Relaxed surfaces of CdSnAs2 (Pbam)

Miller indices refer to the conventional cell with roughly a = 29.7 Å, b = 7.1 Å, c = 4.2 Å. A slab's termination, or an adsorbate's site, needn't be the most stable one. Unless it was free, the lattice is the bulk crystal's, which may come from another functional.

A (100) slab (16 As, 8 Cd and 8 Sn atoms), relaxed in PBEsol:
32
Lattice="4.2662 0 0 0 7.1994 0 0 0 42.0753" pbc="T T F"
As 0 1.516 7.055
Cd 0 6.382 8.178
Sn 2.133 2.342 8.407
As 2.133 4.999 8.71
As 2.133 1.861 11.006
Sn 2.133 4.47 11.287
Cd 0 0.869 12.111
As 0 5.452 12.525
As 0 1.848 14.602
Cd 0 4.462 15.017
Sn 2.133 0.864 15.833
As 2.133 5.45 16.13
As 2.133 1.389 18.405
Sn 2.133 5.979 18.713
Cd 0 2.438 19.41
As 0 5.028 19.947
As 0 2.172 22.128
Cd 0 4.761 22.665
Sn 2.133 1.22 23.363
As 2.133 5.811 23.67
As 2.133 1.749 25.945
Sn 2.133 6.336 26.242
Cd 0 2.737 27.059
As 0 5.352 27.474
As 0 1.748 29.551
Cd 0 6.331 29.965
Sn 2.133 2.729 30.788
As 2.133 5.338 31.069
As 2.133 2.2 33.365
Sn 2.133 4.857 33.668
Cd 0 0.817 33.897
As 0 5.683 35.021
